Relaxed crystal structures

Na4MoO5 (I4), relaxed in r2SCAN:
{"group": "I4", "cell": {"a": 7.124, "c": 4.881}, "sites": [["Na", "8c", 0.196, 0.4059, 0], ["Mo", "2a", 0, 0, 0.053], ["O", "2a", 0, 0, 0.4207], ["O", "8c", 0.2473, 0.0798, -0.0242]]}

NaNbO2(OH)2 (Pc), relaxed in r2SCAN:
{"group": "Pc", "cell": {"a": 6.778, "b": 4.664, "c": 5.927, "beta": 118.18}, "sites": [["Na", "2a", 0.5, 0.2606, 0], ["Nb", "2a", 0.0062, 0.2414, 0.0473], ["O", "2a", 0.1408, 0.4752, 0.3287], ["O", "2a", 0.878, 0.0248, 0.6744], ["O", "2a", 0.2867, 0.0166, 0.1393], ["O", "2a", 0.7329, 0.4871, 0.8678], ["H", "2a", 0.2559, 0.8377, 0.043], ["H", "2a", 0.7663, 0.6649, 0.9684]]}

NaNbO2(OH)2 (Pnc2), relaxed in r2SCAN:
{"group": "Pnc2", "cell": {"a": 5.899, "b": 4.669, "c": 5.989}, "sites": [["Na", "2b", 0.5, 0, 0.72], ["Nb", "2a", 0, 0, 0.0299], ["O", "4c", 0.1373, 0.2358, 0.2369], ["O", "4c", 0.2756, 0.7626, 0.9727], ["H", "4c", 0.2422, 0.5835, 0.8952]]}

NaVO2(OH)2 (Pc), relaxed in r2SCAN:
{"group": "Pc", "cell": {"a": 6.594, "b": 4.622, "c": 6.194, "beta": 121.33}, "sites": [["Na", "2a", 0.5, 0.2624, 0], ["V", "2a", 0.0035, 0.2005, 0.0614], ["O", "2a", 0.1583, 0.4334, 0.2862], ["O", "2a", 0.8836, 0.0264, 0.6799], ["O", "2a", 0.2794, 0.0059, 0.1272], ["O", "2a", 0.7486, 0.4529, 0.8621], ["H", "2a", 0.2422, 0.834, 0.0217], ["H", "2a", 0.7873, 0.6237, 0.9698]]}

NaVO2(OH)2 (C2), relaxed in r2SCAN:
{"group": "C2", "cell": {"a": 6.852, "b": 7.202, "c": 4.828, "beta": 128.73}, "sites": [["Na", "2a", 0, 0.49, 0], ["V", "2a", 0, 0.0493, 0], ["O", "4c", 0.1554, 0.1779, 0.9143], ["O", "4c", 0.2133, 0.9063, 0.3828], ["H", "4c", 0.2959, 0.8196, 0.327]]}

NaLi3WO5 (P21), relaxed in r2SCAN:
{"group": "P2_1", "cell": {"a": 7.052, "b": 4.222, "c": 6.771, "beta": 87.06}, "sites": [["Na", "2a", 0.9321, 0, 0.1528], ["Li", "2a", 0.3888, 0.0091, 0.9527], ["Li", "2a", 0.5491, 0.0078, 0.3644], ["Li", "2a", 0.1911, 0.0118, 0.5839], ["W", "2a", 0.7374, 0.0502, 0.7345], ["O", "2a", 0.7314, 0.4824, 0.7339], ["O", "2a", -0.0118, 0.9955, 0.8021], ["O", "2a", 0.6535, 0.98, 0.0017], ["O", "2a", 0.4739, 0.9914, 0.6707], ["O", "2a", 0.8017, 0.9808, 0.4676]]}

NaNbO2(OH)2 (Pc), relaxed in PBEsol:
{"group": "Pc", "cell": {"a": 6.793, "b": 4.62, "c": 5.898, "beta": 118.02}, "sites": [["Na", "2a", 0.5, 0.2592, 0], ["Nb", "2a", 0.0047, 0.2414, 0.0429], ["O", "2a", 0.14, 0.4709, 0.3323], ["O", "2a", 0.8754, 0.0329, 0.669], ["O", "2a", 0.28, 0.0114, 0.1316], ["O", "2a", 0.7369, 0.4927, 0.873], ["H", "2a", 0.2455, 0.8273, 0.0318], ["H", "2a", 0.7754, 0.6755, 0.9788]]}

NaNbO2(OH)2 (Fdd2), relaxed in PBEsol:
{"group": "Fdd2", "cell": {"a": 10.741, "b": 8.458, "c": 6.777}, "sites": [["Na", "8a", 0, 0, 0.485], ["Nb", "8a", 0, 0, -0.022], ["O", "16b", 0.0928, 0.1207, 0.1908], ["O", "16b", 0.0601, 0.1482, 0.7789], ["H", "16b", 0.0046, 0.2404, 0.7456]]}
